Relaxed structures: Pm-3m YAg(110) on Pnma ScAlO3(001)

2 cells of YAg(110) on 1 of ScAlO3(001), with [1-10] along [100]; the film is strained by +2.3% and −0.5% in the plane and −0.6% along its normal. The learned potential PET-MAD placed the film on the substrate, for up to three pairs of terminations. DFT then relaxed up to 6 Å on each side of the interface, with the rest of the substrate held and the rest of the film rigid, and the same atoms of each slab alone.

The interface (10 Ag, 16 Al, 48 O, 16 Sc and 10 Y atoms), relaxed in r2SCAN+rVV10:
100
Lattice="5.2235 0 0 0 7.1831 0 0 0 44.8" pbc="T T F"
O 0.851 3.776 6.969
O 0.848 7 6.968
O 2.441 1.795 7.271
Sc 5.11 5.388 7.646
Sc 0.343 1.795 7.7
Al 2.489 0.04 7.821
Al 2.489 3.551 7.82
O 2.974 5.387 7.839
O 4.157 0.437 8.712
O 4.158 3.155 8.711
O 1.626 0.362 9.401
O 1.629 3.233 9.404
O 0.247 5.387 9.643
Sc 2.985 1.796 10.107
Al 5.206 0.008 10.231
Al 5.206 3.584 10.23
Sc 2.223 5.386 10.413
O 4.99 1.796 10.836
O 3.639 4.054 11.199
O 3.639 6.722 11.198
O 1.016 4.051 11.775
O 1.015 6.725 11.775
O 2.387 1.796 12.126
Sc 4.859 5.387 12.607
Al 2.612 0 12.711
Al 2.612 3.592 12.711
Sc 0.365 1.796 12.815
O 2.837 5.387 13.296
O 4.206 0.435 13.652
O 4.206 3.157 13.652
O 1.594 0.435 14.233
O 1.594 3.157 14.233
O 0.225 5.387 14.589
Sc 2.977 1.796 15.07
Al 0 0 15.174
Al 0 3.592 15.174
Sc 2.247 5.387 15.277
O 4.999 1.796 15.759
O 3.63 4.026 16.115
O 3.63 6.748 16.115
O 1.018 4.026 16.695
O 1.018 6.748 16.695
O 2.387 1.796 17.051
Sc 4.859 5.387 17.533
Al 2.612 0 17.637
Al 2.612 3.592 17.637
Sc 0.365 1.796 17.74
O 2.837 5.387 18.222
O 4.206 0.435 18.578
O 4.206 3.157 18.578
O 1.594 0.435 19.158
O 1.594 3.157 19.158
O 0.225 5.387 19.514
Sc 2.977 1.796 19.995
Al 0 0 20.099
Al 0 3.592 20.099
Sc 2.247 5.387 20.203
O 4.999 1.796 20.684
O 3.621 4.031 21.025
O 3.621 6.744 21.025
O 1.02 4.031 21.63
O 1.02 6.744 21.63
O 2.375 1.795 21.982
Sc 4.859 5.387 22.475
Al 2.62 0.002 22.566
Sc 0.354 1.795 22.642
Al 2.619 3.588 22.565
O 2.849 5.387 23.155
O 4.24 0.38 23.431
O 4.24 3.21 23.43
O 1.598 0.43 24.128
O 1.597 3.161 24.127
O 0.299 5.386 24.55
Al 5.187 0.017 24.965
Al 5.187 3.572 24.964
Sc 2.828 1.796 25.089
Sc 2.352 5.388 25.167
O 4.91 1.795 25.513
O 3.694 3.988 25.971
O 3.696 6.786 25.973
Y 4.576 5.384 27.526
Ag 1.906 0.159 27.709
Y 4.668 1.79 27.731
Ag 1.909 3.422 27.712
Ag 4.346 3.692 30.149
Y 1.826 5.382 30.141
Y 1.92 1.79 30.236
Ag 4.345 7.072 30.151
Y 4.514 1.79 32.672
Ag 1.903 3.586 32.672
Y 4.514 5.381 32.672
Ag 1.903 7.177 32.672
Y 1.897 1.788 35.188
Y 1.897 5.38 35.188
Ag 4.508 3.588 35.28
Ag 4.508 7.18 35.28
Ag 1.894 3.59 37.565
Ag 1.894 7.181 37.565
Y 4.51 1.795 37.724
Y 4.51 5.387 37.724

The strained slab of Pm-3m YAg(110) alone (10 Ag and 10 Y atoms), relaxed in r2SCAN+rVV10:
20
Lattice="5.2235 0 0 0 7.1831 0 0 0 24" pbc="T T F"
Y 4.435 1.781 6.98
Y 4.435 5.372 6.98
Ag 1.821 3.576 7.141
Ag 1.821 7.167 7.141
Ag 4.434 3.575 9.427
Ag 4.434 7.167 9.427
Y 1.824 1.778 9.524
Y 1.824 5.369 9.524
Y 4.438 1.779 11.997
Ag 1.827 3.574 11.997
Y 4.438 5.37 11.997
Ag 1.827 7.166 11.997
Y 1.821 1.777 14.514
Y 1.821 5.368 14.514
Ag 4.432 3.577 14.605
Ag 4.432 7.168 14.605
Ag 1.818 3.578 16.89
Ag 1.818 7.17 16.89
Y 4.433 1.784 17.05
Y 4.433 5.375 17.05
